Relaxed structures: P4/nmm BiOBr(001) on P4/nmm NdSF(001)

1 cell of BiOBr(001) on 1 of NdSF(001), with [010] along [100]; the film is strained by +0.2% and +0.2% in the plane and +0.2% along its normal. The learned potential PET-MAD placed the film on the substrate, for up to three pairs of terminations. DFT then relaxed up to 6 Å on each side of the interface, with the rest of the substrate held and the rest of the film rigid, and the same atoms of each slab alone.

The interface (6 Bi, 6 Br, 6 F, 6 Nd, 6 O and 6 S atoms), relaxed in r2SCAN+rVV10:
36
Lattice="3.932 0 0 0 3.932 0 0 0 57.6" pbc="T T F"
S 1.971 3.931 7.095
Nd 0.006 1.96 8.048
F 1.969 1.962 9.706
F 0.007 3.928 9.707
Nd 1.966 3.93 11.347
S 0 1.966 12.244
S 1.966 0 14.297
Nd 0 1.966 15.147
F 0 0 16.72
F 1.966 1.966 16.72
Nd 1.966 0 18.292
S 0 1.966 19.143
S 1.966 0 21.195
Nd 0 1.966 22.055
F 0 0 23.622
F 1.966 1.966 23.622
Nd 1.966 0.001 25.201
S 0 1.967 26.112
Br 1.967 0.003 28.398
Bi 0.001 1.969 29.881
O 0 0.004 31.124
O 1.968 1.968 31.124
Bi 1.966 0.002 32.367
Br 0 1.968 33.912
Br 1.966 0.002 36.482
Bi 0 1.968 38.032
O 0.001 0.001 39.278
O 1.966 1.969 39.28
Bi 1.966 0.002 40.526
Br 0 1.968 42.077
Br 1.966 0.002 44.647
Bi 3.928 1.968 46.178
O 3.93 0.001 47.419
O 1.964 1.969 47.423
Bi 1.96 3.932 48.66
Br 3.93 1.971 50.248

The strained slab of P4/nmm BiOBr(001) alone (6 Bi, 6 Br and 6 O atoms), relaxed in r2SCAN+rVV10:
18
Lattice="3.932 0 0 0 3.932 0 0 0 35.84" pbc="T T F"
Br 1.967 0.007 6.949
Bi 3.932 1.97 8.538
O 0.002 0.007 9.777
O 1.968 1.972 9.777
Bi 1.969 0.007 11.019
Br 0.003 1.971 12.554
Br 1.969 0.005 15.124
Bi 0.003 1.971 16.674
O 0.004 0.004 17.921
O 1.969 1.972 17.923
Bi 1.969 0.005 19.169
Br 0.003 1.971 20.719
Br 1.969 0.005 23.289
Bi 3.931 1.971 24.821
O 0.001 0.004 26.062
O 1.967 1.972 26.066
Bi 1.963 0.002 27.303
Br 0.001 1.974 28.891
